Relaxed point defects in GaNaMg14S16 (I4/mmm)

Each is one defect in a periodic cell, named by the atoms that it adds and removes. Nearby atoms may have rearranged, and its site needn't be the most stable one. Unless it was free, the lattice is the bulk crystal's, which may come from another functional.

One Mg vacancy (Ga2Mg27Na2S32, charge -2), relaxed in r2SCAN:
63
Lattice="0 0 -10.3948 10.4435 0 0 0 -10.4435 0" pbc="T T T"
Ga 0.001 -10.375 -10.369
Na 5.224 -5.247 -10.374
Mg 2.608 -2.632 -10.383
Mg 7.834 -2.633 -10.384
Mg 5.223 -0.001 -10.385
Mg 2.586 -7.827 -10.345
Mg 7.854 -7.829 -10.344
Mg 0.003 -5.273 -10.322
S 10.442 -0.109 -8.027
Mg 2.573 -10.387 -7.795
Mg 7.867 -10.389 -7.796
Mg 5.224 -7.852 -7.821
S 2.736 -7.83 -7.795
S 7.713 -7.832 -7.794
Mg 2.537 -5.28 -7.812
Mg 7.9 -5.282 -7.81
S 10.439 -5.112 -7.78
Mg 0.004 -2.624 -7.815
S 2.641 -2.609 -7.794
Mg 5.225 -2.604 -7.814
S 7.811 -2.61 -7.795
S 5.221 -0.034 -7.79
S 5.215 -5.197 -7.589
Na 10.442 -10.374 -5.275
Mg 2.521 -7.847 -5.252
Mg 7.917 -7.849 -5.25
Mg 5.222 -10.43 -5.21
S 5.221 -7.753 -5.174
Mg 0.003 -5.246 -5.232
S 2.701 -5.213 -5.196
Ga 5.224 -5.242 -5.203
S 7.757 -5.216 -5.19
S 5.217 -2.676 -5.194
S 10.441 -2.697 -5.177
Mg 2.586 -2.595 -5.209
Mg 7.851 -2.597 -5.209
S 2.713 -0.009 -5.199
S 7.731 -0.009 -5.2
S 10.439 -7.708 -5.075
S 5.22 -5.213 -2.79
Mg 2.615 -10.431 -2.619
Mg 7.826 -10.43 -2.62
Mg 0.003 -7.818 -2.615
S 2.644 -7.832 -2.596
Mg 5.225 -7.849 -2.59
S 7.808 -7.831 -2.596
Mg 2.583 -5.236 -2.588
Mg 7.854 -5.234 -2.586
S 10.438 -5.197 -2.576
Mg 0.002 -2.63 -2.609
S 2.627 -2.611 -2.598
Mg 5.225 -2.603 -2.596
S 7.823 -2.61 -2.598
S 5.22 -0.017 -2.606
S 10.442 -0.035 -2.398
S 10.442 -7.925 -0.115
S 5.221 -7.946 -0.038
S 2.519 -5.225 -0.011
S 7.931 -5.228 -0.01
S -0.001 -2.561 -0.044
S 5.22 -2.522 -0.022
S 2.564 -0.015 -0.017
S 7.885 -0.015 -0.023

One interstitial S atom (Ga2Mg28Na2S33, charge -2), loosely relaxed in r2SCAN:
65
Lattice="0 0 -10.3948 10.4435 0 0 0 -10.4435 0" pbc="T T T"
Mg 2.578 -7.864 -10.381
Mg 7.828 -2.615 -10.382
Ga 10.432 -0.029 -10.381
Mg 7.554 -10.349 -7.859
Mg 10.327 -7.596 -7.859
Mg 5.194 -7.809 -7.828
S 7.801 -7.84 -7.792
S 2.708 -7.732 -7.783
Mg 2.63 -5.244 -7.83
Mg 7.764 -5.241 -7.827
Mg 0.082 -2.883 -7.843
S 7.682 -2.76 -7.79
Mg 5.2 -2.676 -7.829
S 2.599 -2.634 -7.799
Mg 2.841 -0.108 -7.848
S 0.679 -9.756 -7.71
S 10.42 -5.238 -7.749
S 9.693 -0.739 -7.719
S 5.201 -0.024 -7.747
S 5.195 -5.244 -7.605
Mg 2.542 -7.904 -5.217
Mg 7.84 -7.879 -5.165
S 5.211 -7.757 -5.197
S 7.723 -5.251 -5.192
S 2.686 -5.236 -5.203
Ga 5.205 -5.242 -5.173
S 5.195 -2.72 -5.2
Mg 2.568 -2.608 -5.169
Mg 7.863 -2.581 -5.228
Na 10.42 -0.024 -5.225
S 10.404 -7.692 -5.147
Mg 10.429 -5.245 -5.135
S 0.004 -2.797 -5.143
S 2.757 -0.044 -5.144
Mg 5.206 -0.021 -5.134
S 7.652 0 -5.147
S 5.206 -5.244 -2.774
Mg 5.199 -7.872 -2.576
Mg 10.426 -7.874 -2.596
S 2.611 -7.835 -2.608
S 7.794 -7.83 -2.604
Mg 2.577 -5.247 -2.579
Mg 7.834 -5.234 -2.574
S 10.426 -5.244 -2.628
S 2.617 -2.656 -2.609
Mg 5.21 -2.614 -2.578
S 7.8 -2.644 -2.614
Mg 10.431 -2.615 -2.595
Mg 2.576 -0.024 -2.598
S 5.205 -0.02 -2.627
Mg 7.834 -0.016 -2.596
S 10.431 -0.027 -2.618
Mg 10.422 -5.239 -0.084
Mg 5.201 -0.02 -0.084
S 5.205 -7.916 -0.002
Mg 7.81 -7.847 -0.043
S 10.413 -7.699 -0.038
S 2.525 -5.237 -0.006
Na 5.197 -5.245 -0.007
S 7.876 -5.245 0
S 10.435 -2.781 -0.041
Mg 2.595 -2.633 -0.047
S 5.2 -2.568 -0.005
S 2.741 -0.028 -0.042
S 7.659 -0.006 -0.039

One interstitial S atom (Ga2Mg28Na2S33, charge -1, atomic moments summing to 0.7 μB), loosely relaxed in r2SCAN:
65
Lattice="0 0 -10.3948 10.4435 0 0 0 -10.4435 0" pbc="T T T"
Mg 2.583 -7.856 -10.381
Mg 7.817 -2.623 -10.383
Mg 7.557 -10.35 -7.803
S 0.695 -9.746 -7.777
Mg 5.194 -7.805 -7.819
S 7.799 -7.839 -7.794
S 2.709 -7.735 -7.79
Mg 10.311 -7.597 -7.805
Mg 2.636 -5.249 -7.821
Mg 7.765 -5.236 -7.82
S 10.423 -5.239 -7.778
Mg 0.092 -2.882 -7.785
Mg 5.208 -2.676 -7.822
S 7.695 -2.749 -7.794
S 2.603 -2.644 -7.793
S 9.709 -0.732 -7.795
Mg 2.843 -0.131 -7.788
S 5.2 -0.02 -7.777
S 5.199 -5.24 -7.609
Mg 2.552 -7.892 -5.218
Mg 7.83 -7.869 -5.164
S 5.209 -7.767 -5.19
S 10.404 -7.701 -5.153
S 2.68 -5.236 -5.197
Ga 5.205 -5.246 -5.183
S 7.725 -5.248 -5.19
S 0.001 -2.789 -5.151
S 5.197 -2.721 -5.196
Mg 2.578 -2.616 -5.163
Mg 7.852 -2.592 -5.221
S 7.661 -0.001 -5.155
Na 10.421 -0.026 -5.235
Mg 10.427 -5.245 -5.13
S 2.749 -0.041 -5.149
Mg 5.206 -0.024 -5.13
S 5.205 -5.242 -2.788
Mg 5.195 -7.863 -2.577
S 2.602 -7.843 -2.605
S 7.794 -7.832 -2.605
Mg 10.421 -7.837 -2.609
Mg 2.582 -5.251 -2.58
Mg 7.827 -5.233 -2.577
S 10.425 -5.24 -2.605
S 2.615 -2.653 -2.606
Mg 5.213 -2.618 -2.58
S 7.806 -2.639 -2.608
Mg 10.431 -2.644 -2.607
Mg 2.606 -0.026 -2.607
S 5.203 -0.018 -2.606
Mg 7.799 -0.014 -2.61
S 10.425 -0.02 -2.528
S 10.402 -7.803 -0.054
Mg 10.421 -5.241 -0.067
S 10.44 -2.68 -0.052
Mg 5.2 -0.022 -0.067
S 7.759 0.001 -0.055
Ga 10.428 -0.03 -0.095
S 5.2 -7.94 0.001
Mg 7.796 -7.837 -0.043
S 2.502 -5.238 -0.003
Na 5.197 -5.246 -0.012
S 7.896 -5.242 0.001
Mg 2.604 -2.645 -0.041
S 5.197 -2.547 -0.003
S 2.638 -0.038 -0.049

One interstitial Mg atom (Ga2Mg29Na2S32, charge +2), loosely relaxed in r2SCAN:
65
Lattice="0 0 -10.3948 10.4435 0 0 0 -10.4435 0" pbc="T T T"
S 5.225 -7.946 -10.393
S 10.434 -7.936 -10.389
S 7.939 -5.202 -10.38
S 5.241 -2.505 -10.382
S 2.507 -0.009 -10.383
Mg 7.527 -10.179 -8.058
Mg 0.261 -2.913 -8.053
S 0.034 -10.41 -7.964
Mg 2.63 -10.434 -7.775
S 5.166 -10.441 -7.804
Mg 0.011 -7.811 -7.778
S 2.608 -7.836 -7.794
Mg 5.176 -7.801 -7.817
S 7.819 -7.798 -7.804
S 0.005 -5.276 -7.803
Mg 2.642 -5.266 -7.818
Mg 7.844 -5.24 -7.81
S 2.644 -2.625 -7.804
Mg 5.2 -2.6 -7.814
S 7.849 -2.595 -7.778
S 5.24 -5.202 -7.582
Mg 9.224 -1.22 -6.471
S 7.748 -10.426 -5.203
Mg 2.615 -7.829 -5.195
S 5.23 -7.773 -5.201
Mg 7.856 -7.814 -5.189
S 10.437 -7.689 -5.205
Ga 5.154 -5.291 -5.195
S 7.772 -5.264 -5.192
S 2.671 -5.215 -5.207
Mg 10.434 -5.234 -5.196
S 0.024 -2.695 -5.195
S 5.178 -2.671 -5.202
Mg 2.63 -2.588 -5.192
S 2.756 -0.004 -5.2
Mg 5.209 -0.009 -5.197
Mg 7.574 -2.867 -4.974
Na 0.245 -10.2 -4.889
S 5.224 -5.221 -2.818
Mg 2.655 -10.439 -2.595
Mg 7.819 -10.433 -2.588
Mg 0.004 -7.789 -2.598
S 2.607 -7.837 -2.6
Mg 5.219 -7.843 -2.581
S 7.84 -7.838 -2.606
Mg 7.842 -5.254 -2.553
Mg 2.601 -5.227 -2.582
S 10.438 -5.206 -2.612
Mg 0.01 -2.626 -2.582
S 2.607 -2.604 -2.606
Mg 5.19 -2.602 -2.556
S 7.83 -2.614 -2.576
S 5.241 -0.004 -2.613
S 10.431 -0.011 -2.376
Ga 0.013 -10.43 -0.032
S 7.926 -10.44 -0.035
Mg 2.631 -7.811 -0.004
Mg 7.809 -7.771 -0.038
Mg 0.001 -5.277 -0.044
S 2.498 -5.218 0
Na 5.209 -5.235 -0.012
Mg 2.67 -2.635 -0.035
Mg 7.813 -2.629 -0.021
S 0 -2.518 -0.028
Mg 5.165 0 -0.046

One interstitial Ga atom (Ga3Mg28Na2S32, charge +3), relaxed in r2SCAN:
65
Lattice="0 0 -10.3948 10.4435 0 0 0 -10.4435 0" pbc="T T T"
S 10.429 -7.972 -10.371
S 7.944 -5.196 -10.393
S 2.469 -0.015 -10.369
Mg 7.535 -10.155 -8.093
Mg 0.289 -2.905 -8.077
S 10.425 -0.013 -7.88
Mg 2.646 -10.436 -7.771
Mg 0.006 -7.798 -7.77
S 2.594 -7.848 -7.809
Mg 5.171 -7.802 -7.839
S 7.827 -7.79 -7.818
Mg 2.642 -5.272 -7.839
Mg 7.849 -5.274 -7.827
S 10.441 -5.267 -7.823
S 2.654 -2.613 -7.811
Mg 5.171 -2.591 -7.827
S 7.854 -2.581 -7.796
S 5.174 0 -7.827
S 5.25 -5.191 -7.588
Ga 9.165 -1.274 -6.52
S 10.421 -2.641 -5.254
S 7.801 -0.015 -5.254
Mg 2.612 -7.833 -5.207
S 5.248 -7.791 -5.224
Mg 7.878 -7.783 -5.214
S 0 -7.688 -5.218
Ga 5.13 -5.315 -5.215
S 7.796 -5.264 -5.224
Mg 10.418 -5.255 -5.226
S 2.654 -5.195 -5.229
S 5.184 -2.653 -5.228
Mg 2.667 -2.568 -5.21
S 2.757 -0.003 -5.217
Mg 5.192 -0.029 -5.232
Na 0.245 -10.201 -4.963
Mg 7.557 -2.896 -4.968
S 5.231 -5.214 -2.852
Mg 2.654 -10.434 -2.623
Mg 7.833 -10.438 -2.579
S 7.845 -7.854 -2.64
Mg 0.009 -7.794 -2.622
S 2.605 -7.839 -2.615
Mg 5.217 -7.844 -2.598
Mg 7.845 -5.265 -2.578
Mg 2.602 -5.23 -2.596
S 10.438 -5.184 -2.645
Mg 0.009 -2.612 -2.572
S 2.593 -2.6 -2.637
Mg 5.186 -2.597 -2.58
S 7.843 -2.606 -2.596
S 5.263 -0.005 -2.649
S 10.434 -0.011 -2.448
Ga 0.002 -10.439 -0.128
Mg 5.156 -10.442 -0.071
Mg 7.805 -7.77 -0.064
Mg 0.002 -5.282 -0.065
Mg 2.671 -2.638 -0.058
Mg 7.812 -2.631 -0.079
S 7.955 -0.011 -0.05
S 5.228 -7.952 -0.016
Mg 2.634 -7.81 -0.021
S 2.492 -5.215 -0.014
Na 5.208 -5.234 -0.03
S 5.246 -2.499 0
S 10.432 -2.486 -0.042

One interstitial Ga atom (Ga3Mg28Na2S32, charge +1), loosely relaxed in r2SCAN:
65
Lattice="0 0 -10.3948 10.4435 0 0 0 -10.4435 0" pbc="T T T"
S 5.233 -7.934 -10.374
S 2.511 -5.213 -10.373
S 0.024 -10.424 -8.015
Mg 7.99 -5.211 -7.981
Mg 5.233 -2.453 -7.983
S 5.322 -5.126 -7.905
Mg 2.644 -10.424 -7.808
S 5.246 -10.39 -7.826
Mg 7.851 -10.398 -7.816
Mg 0.019 -7.803 -7.812
S 2.641 -7.8 -7.783
Mg 5.248 -7.811 -7.843
S 7.85 -7.78 -7.814
S 0.058 -5.199 -7.83
Mg 2.634 -5.194 -7.843
Mg 0.046 -2.595 -7.811
S 2.667 -2.593 -7.815
S 7.858 -2.585 -7.801
Ga 5.893 -4.553 -5.844
Na 0.023 -10.418 -5.215
Mg 5.244 -10.424 -5.217
S 7.769 -10.371 -5.226
Mg 2.458 -7.987 -5.233
S 5.214 -7.923 -5.199
Mg 7.88 -7.836 -5.217
S 10.416 -7.726 -5.218
Mg 0.02 -5.198 -5.219
S 2.522 -5.236 -5.2
S 7.961 -5.169 -5.238
S 0.076 -2.67 -5.219
Mg 2.611 -2.568 -5.218
S 5.274 -2.481 -5.241
Mg 8.033 -2.414 -5.204
S 2.718 -0.032 -5.213
Ga 4.595 -5.846 -4.596
S 7.842 -2.6 -2.653
Mg 7.839 -10.424 -2.63
Mg 0 -7.816 -2.625
S 2.628 -7.814 -2.637
S 7.822 -7.809 -2.619
Mg 7.852 -5.207 -2.596
S 10.431 -5.212 -2.606
Mg 0.019 -2.605 -2.625
S 2.632 -2.618 -2.619
Mg 5.235 -2.593 -2.598
Mg 2.628 0.001 -2.621
S 5.235 -0.011 -2.606
Mg 5.253 -7.947 -2.458
S 5.166 -5.276 -2.536
Mg 2.5 -5.191 -2.46
S 0.012 -10.43 -2.421
S 7.979 -5.194 -0.068
S 5.249 -2.465 -0.068
Ga 0.027 -10.417 -0.022
S 2.558 -10.428 -0.018
Mg 5.247 -10.422 -0.019
S 7.939 -10.423 -0.026
S 0.017 -7.887 -0.026
Mg 2.633 -7.813 -0.006
Mg 7.838 -7.799 -0.019
Mg 0.023 -5.197 -0.02
Na 5.248 -5.196 -0.025
Mg 2.644 -2.607 -0.019
Mg 7.847 -2.596 -0.038
S 0.02 -2.505 -0.017

One interstitial Ga atom (Ga3Mg28Na2S32, charge +2, atomic moments summing to 0.7 μB), relaxed in r2SCAN:
65
Lattice="0 0 -10.3948 10.4435 0 0 0 -10.4435 0" pbc="T T T"
S 5.236 -7.922 -10.375
S 2.523 -5.209 -10.375
S 0.021 -10.422 -8.017
Mg 8.003 -5.239 -7.995
Mg 5.202 -2.44 -7.994
Mg 5.246 -7.84 -7.864
Mg 2.603 -5.196 -7.866
S 5.276 -5.162 -7.85
Mg 2.635 -10.426 -7.819
S 5.249 -10.391 -7.813
Mg 7.854 -10.412 -7.818
Mg 0.019 -7.808 -7.821
S 2.643 -7.803 -7.787
S 7.846 -7.789 -7.816
S 0.052 -5.193 -7.813
Mg 0.031 -2.587 -7.817
S 2.652 -2.596 -7.817
S 7.819 -2.626 -7.762
Ga 5.958 -4.494 -5.868
Mg 2.435 -8.01 -5.257
Na 0.024 -10.42 -5.214
Mg 5.244 -10.422 -5.218
S 7.755 -10.373 -5.225
S 5.255 -7.889 -5.228
Mg 7.902 -7.857 -5.216
S 10.418 -7.712 -5.215
Mg 0.022 -5.2 -5.218
S 2.55 -5.19 -5.238
S 7.938 -5.211 -5.2
S 0.069 -2.688 -5.222
Mg 2.586 -2.543 -5.22
S 5.233 -2.511 -5.21
Mg 8.054 -2.39 -5.181
S 2.733 -0.027 -5.211
Ga 4.532 -5.905 -4.575
S 2.664 -7.78 -2.676
S 7.84 -2.603 -2.653
Mg 2.632 -10.436 -2.617
Mg 7.85 -10.424 -2.616
Mg 0.01 -7.814 -2.619
S 7.832 -7.81 -2.621
S 5.212 -5.238 -2.591
Mg 7.885 -5.21 -2.574
S 10.436 -5.207 -2.623
Mg 0.021 -2.595 -2.615
S 2.637 -2.616 -2.622
Mg 5.236 -2.561 -2.576
S 5.238 -0.009 -2.625
S 0.022 -10.423 -2.418
Mg 5.282 -7.961 -2.447
Mg 2.484 -5.166 -2.445
S 7.965 -5.19 -0.064
S 5.252 -2.478 -0.064
Ga 0.02 -10.426 -0.021
S 2.555 -10.415 -0.024
Mg 5.242 -10.422 -0.021
S 7.928 -10.429 -0.016
S 0.029 -7.892 -0.027
Mg 2.636 -7.809 -0.015
Mg 7.851 -7.809 -0.021
Mg 0.022 -5.203 -0.021
Na 5.246 -5.198 -0.025
Mg 2.635 -2.593 -0.021
Mg 7.85 -2.592 -0.029
S 0.015 -2.517 -0.014

S in place of one Na atom (Ga2Mg28NaS33, charge +1), loosely relaxed in r2SCAN:
64
Lattice="0 0 -10.3948 10.4435 0 0 0 -10.4435 0" pbc="T T T"
S 5.224 -7.924 -10.39
S 0.004 -7.807 -10.393
Mg 7.82 -7.818 -10.393
S 7.932 -5.223 -10.391
S 0.009 -0.003 -8.154
Mg 5.223 -7.851 -7.818
Mg 0.003 -7.842 -7.836
S 2.61 -7.831 -7.786
S 7.839 -7.836 -7.78
Mg 2.598 -5.22 -7.822
Mg 7.856 -5.221 -7.82
S 2.608 -2.61 -7.794
Mg 5.219 -2.593 -7.825
S 7.829 -2.609 -7.782
Mg 10.441 -2.601 -7.828
Mg 2.606 0.001 -7.827
Mg 7.849 -0.001 -7.837
S 0.005 -5.228 -7.704
S 5.233 0 -7.701
S 5.227 -5.221 -7.556
S 2.459 -10.438 -5.205
Mg 5.183 -10.437 -5.201
S 8.017 -10.439 -5.192
S 10.41 -10.399 -5.198
S 10.442 -8.015 -5.189
Mg 2.622 -7.836 -5.202
S 5.231 -7.813 -5.192
Mg 7.824 -7.824 -5.193
Mg 0 -5.17 -5.202
S 2.623 -5.223 -5.199
Ga 5.221 -5.214 -5.201
S 7.818 -5.229 -5.193
Mg 2.609 -2.608 -5.207
S 5.225 -2.619 -5.202
Mg 7.84 -2.619 -5.199
S 10.442 -2.459 -5.206
S 5.223 -5.223 -2.846
S 0.001 -5.228 -2.701
S 5.226 -0.001 -2.701
Mg 2.6 -10.439 -2.57
Mg 7.844 -10.44 -2.559
Mg 5.225 -7.85 -2.569
Mg 0.003 -7.844 -2.555
S 2.614 -7.83 -2.62
S 7.836 -7.828 -2.607
Mg 2.594 -5.218 -2.575
Mg 7.851 -5.219 -2.569
Mg 0.001 -2.601 -2.571
S 2.61 -2.604 -2.621
Mg 5.223 -2.593 -2.577
S 7.836 -2.607 -2.616
S 10.44 -10.441 -2.243
S 2.638 -10.439 0
Mg 5.224 -10.44 -0.003
Mg 2.628 -7.815 -0.005
Mg 0.003 -5.22 -0.004
S 2.517 -5.22 0
Na 5.226 -5.216 -0.004
S 0.001 -2.634 -0.002
Mg 2.628 -2.623 -0.008
Mg 7.821 -2.626 -0.002
S 5.225 -2.512 -0.004
Ga 0.008 -0.003 -0.003
S 7.809 -0.002 -0.001

S in place of one Na atom (Ga2Mg28NaS33, charge +3), loosely relaxed in r2SCAN:
64
Lattice="0 0 -10.3948 10.4435 0 0 0 -10.4435 0" pbc="T T T"
Mg 0.011 -5.218 -10.383
Mg 5.22 -0.004 -10.384
Ga 0.023 -0.02 -10.07
Mg 0.012 -7.835 -7.856
Mg 7.839 -0.01 -7.86
S 2.604 -7.853 -7.794
S 7.856 -7.856 -7.786
Mg 5.227 -7.849 -7.816
Mg 2.606 -5.228 -7.822
Mg 7.854 -5.226 -7.817
Mg 0.013 -2.625 -7.776
S 2.609 -2.61 -7.802
Mg 5.228 -2.602 -7.822
S 7.854 -2.602 -7.791
S 0.013 -0.011 -7.806
Mg 2.628 -0.012 -7.774
S 0.007 -5.264 -7.739
S 5.27 -0.002 -7.737
S 5.231 -5.226 -7.55
S 2.574 -10.432 -5.198
Mg 5.008 -10.442 -5.198
S 8.063 -10.4 -5.168
S 10.403 -8.061 -5.163
Mg 2.688 -7.846 -5.207
S 5.244 -7.843 -5.198
Mg 7.744 -7.739 -5.201
S 2.611 -5.244 -5.21
Ga 5.191 -5.194 -5.207
S 7.84 -5.237 -5.197
Mg 10.442 -5.011 -5.198
Mg 7.853 -2.684 -5.206
Mg 2.601 -2.595 -5.213
S 5.253 -2.613 -5.209
S 10.439 -2.57 -5.199
S 10.225 -10.221 -4.933
S 10.401 -10.394 -2.88
S 5.231 -5.222 -2.86
S 5.247 -10.439 -2.653
S 0.004 -5.238 -2.652
S 2.591 -7.853 -2.621
S 7.847 -7.852 -2.617
Mg 5.221 -7.838 -2.587
Mg 2.609 -5.228 -2.594
Mg 7.845 -5.225 -2.585
Mg 0.006 -2.685 -2.635
S 2.602 -2.606 -2.621
Mg 5.225 -2.601 -2.593
S 7.849 -2.595 -2.621
Mg 2.691 -0.008 -2.634
Mg 0.001 -7.737 -2.525
Mg 7.743 -0.003 -2.527
S 0.007 -2.438 -0.063
S 2.44 -0.002 -0.062
S 8.026 -10.441 -0.034
S 0.003 -8.023 -0.032
S 5.231 -7.962 -0.005
Mg 2.649 -7.807 -0.01
Mg 7.808 -7.801 -0.007
S 2.491 -5.225 -0.01
Na 5.239 -5.212 -0.007
S 7.973 -5.224 -0.004
Mg 2.648 -2.642 -0.013
Mg 7.813 -2.643 -0.009
S 5.232 -2.481 -0.01

S in place of one Na atom (Ga2Mg28NaS33, charge -1), loosely relaxed in r2SCAN:
64
Lattice="0 0 -10.3948 10.4435 0 0 0 -10.4435 0" pbc="T T T"
Mg 7.845 -7.86 -10.389
S 7.933 -5.251 -10.393
Mg 7.83 -2.656 -10.393
Ga 0.022 -0.059 -10.38
S 2.602 -0.041 -10.392
Mg 5.234 -0.033 -10.391
S 7.865 -0.042 -10.392
S 0.013 -0.016 -8.074
Mg 5.247 -7.874 -7.86
Mg 0.031 -7.857 -7.771
S 2.681 -7.864 -7.85
S 7.843 -7.845 -7.808
Mg 2.594 -5.258 -7.821
S 0.008 -5.193 -7.816
Mg 7.866 -5.245 -7.828
S 7.832 -2.651 -7.807
Mg 0.004 -2.606 -7.768
S 2.62 -2.641 -7.802
Mg 5.229 -2.611 -7.824
Mg 2.613 -0.025 -7.772
S 5.222 -0.023 -7.797
Mg 7.854 -0.027 -7.737
S 5.241 -5.246 -7.598
S 0.535 -7.376 -5.262
S 9.722 -9.06 -5.156
Mg 2.826 -7.962 -5.201
Mg 7.685 -7.857 -5.194
S 5.241 -7.781 -5.201
S 7.816 -5.277 -5.195
S 2.726 -5.191 -5.207
Ga 5.147 -5.177 -5.202
Mg 10.374 -5.026 -5.199
S 5.217 -2.75 -5.201
Mg 7.862 -2.651 -5.196
Mg 2.557 -2.568 -5.204
S 10.436 -2.618 -5.192
S 7.574 -0.208 -5.189
Mg 5.154 -0.075 -5.193
S 2.705 -0.019 -5.196
S 5.23 -5.253 -2.805
Mg 10.439 -7.91 -2.686
S 2.653 -7.873 -2.574
S 7.823 -7.846 -2.565
Mg 2.587 -5.266 -2.588
Mg 7.853 -5.253 -2.565
S 10.441 -5.231 -2.601
S 7.835 -2.661 -2.585
Mg 0.005 -2.615 -2.617
S 2.622 -2.648 -2.606
Mg 5.232 -2.618 -2.574
Mg 2.598 -0.037 -2.618
S 5.211 -0.028 -2.588
Mg 7.844 -0.031 -2.642
Mg 5.239 -7.881 -2.545
S 0.002 -0.035 -2.283
S 5.245 -7.955 -0.003
S 0.016 -7.872 -0.013
Mg 2.637 -7.857 -0.009
Mg 0.01 -5.252 -0.005
Na 5.235 -5.25 -0.004
S 2.532 -5.24 -0.008
Mg 2.629 -2.652 -0.006
S 0.009 -2.612 0.001
S 5.227 -2.551 -0.001

S in place of one Na atom (Ga2Mg28NaS33, charge +2, atomic moments summing to 0.7 μB), relaxed in r2SCAN:
64
Lattice="0 0 -10.3948 10.4435 0 0 0 -10.4435 0" pbc="T T T"
Mg 2.644 -2.638 -10.391
Ga 0.033 -0.032 -10.386
S 0.001 -10.441 -8.042
Mg 0.01 -7.825 -7.901
Mg 7.829 -0.009 -7.9
Mg 5.225 -7.854 -7.819
S 7.851 -7.851 -7.777
S 2.605 -7.845 -7.777
Mg 2.598 -5.226 -7.821
Mg 7.858 -5.224 -7.819
Mg 0.015 -2.609 -7.794
S 2.619 -2.617 -7.783
Mg 5.228 -2.594 -7.82
S 7.847 -2.604 -7.778
Mg 2.613 -0.013 -7.794
S 5.268 -10.442 -7.715
S 0.003 -5.262 -7.717
S 5.229 -5.225 -7.547
S 2.565 -10.426 -5.206
Mg 4.98 -10.44 -5.199
S 8.071 -10.372 -5.191
S 10.148 -10.146 -5.177
S 10.376 -8.069 -5.192
Mg 2.689 -7.861 -5.197
S 5.238 -7.833 -5.199
Mg 7.725 -7.721 -5.198
S 2.627 -5.248 -5.206
Ga 5.183 -5.18 -5.198
S 7.833 -5.232 -5.198
Mg -0.001 -4.979 -5.199
Mg 7.867 -2.684 -5.198
Mg 2.579 -2.574 -5.197
S 5.254 -2.627 -5.205
S 10.431 -2.561 -5.205
S 5.233 -5.227 -2.85
S 5.267 -10.441 -2.68
S 0.004 -5.26 -2.679
Mg 5.227 -7.854 -2.583
S 7.853 -7.855 -2.619
S 2.605 -7.849 -2.616
Mg 2.599 -5.23 -2.585
Mg 7.859 -5.227 -2.582
Mg 0.016 -2.615 -2.61
S 2.622 -2.622 -2.605
Mg 5.231 -2.593 -2.584
S 7.849 -2.606 -2.618
Mg 2.62 -0.015 -2.611
Mg 0.012 -7.823 -2.498
Mg 7.828 -0.012 -2.497
S 0.007 -0.002 -2.355
S 7.9 -10.44 -0.004
S 5.23 -7.956 -0.005
S 0.002 -7.897 -0.005
Mg 2.645 -7.813 0.001
Mg 7.812 -7.805 -0.002
Mg 0.019 -5.228 -0.002
S 2.516 -5.227 -0.006
Na 5.249 -5.236 -0.002
S 7.963 -5.224 -0.004
S 0.005 -2.57 -0.006
Mg 7.818 -2.64 0
S 5.233 -2.51 -0.005
S 2.572 0 -0.007
Mg 5.23 -0.013 -0.002

S in place of one Mg atom (Ga2Mg27Na2S33, charge +2), loosely relaxed in r2SCAN:
64
Lattice="0 0 -10.3948 10.4435 0 0 0 -10.4435 0" pbc="T T T"
S 2.428 -5.195 -10.384
S 8.002 -5.205 -10.376
S 0.002 -2.899 -10.376
S 0.011 -4.996 -10.282
S -0.001 -0.059 -8.066
S 0.002 -5.208 -8.017
Mg 5.221 -7.862 -7.812
Mg 10.442 -7.876 -7.792
S 2.593 -7.83 -7.815
S 7.847 -7.83 -7.811
Mg 2.661 -5.228 -7.774
Mg 7.783 -5.227 -7.78
S 2.593 -2.628 -7.814
Mg 5.22 -2.596 -7.804
S 7.847 -2.625 -7.812
Mg 2.638 -0.009 -7.78
S 5.219 -0.007 -7.806
Mg 7.801 -0.008 -7.781
Mg 10.442 -2.579 -7.715
S 5.22 -5.229 -7.609
Na 10.435 -10.423 -5.2
Mg 2.602 -7.863 -5.205
Mg 7.835 -7.864 -5.203
S 5.219 -7.735 -5.205
S 10.44 -7.688 -5.235
S 2.632 -5.227 -5.218
Ga 5.225 -5.232 -5.196
S 7.81 -5.23 -5.211
S 5.218 -2.724 -5.206
S 10.44 -2.744 -5.219
Mg 2.607 -2.595 -5.202
Mg 7.831 -2.596 -5.201
S 2.705 -0.009 -5.205
Mg 5.218 -0.003 -5.198
S 7.729 -0.008 -5.206
Mg 0.001 -5.216 -5.046
S 5.218 -5.234 -2.789
Mg 10.44 -2.636 -2.683
Mg 5.221 -7.861 -2.599
S 2.595 -7.834 -2.595
S 7.845 -7.834 -2.597
Mg 10.44 -7.824 -2.631
Mg 2.609 -5.23 -2.628
Mg 7.831 -5.232 -2.617
S 2.596 -2.628 -2.59
Mg 5.22 -2.602 -2.601
S 7.842 -2.63 -2.589
Mg 2.634 -0.011 -2.627
S 5.22 -0.008 -2.594
Mg 7.804 -0.012 -2.628
S 0.001 -5.221 -2.512
S 10.44 -0.077 -2.345
Mg 5.22 -10.428 -0.004
Ga 10.439 -10.119 -0.013
Mg 2.639 -7.852 -0.008
S 5.22 -7.906 -0.007
Mg 7.799 -7.846 -0.008
S 10.437 -7.848 -0.015
Na 5.226 -5.201 -0.005
Mg 2.704 -2.588 -0.004
Mg 7.736 -2.599 -0.005
S 5.22 -2.512 -0.004
S 2.493 -0.031 -0.003
S 7.942 -0.038 -0.009
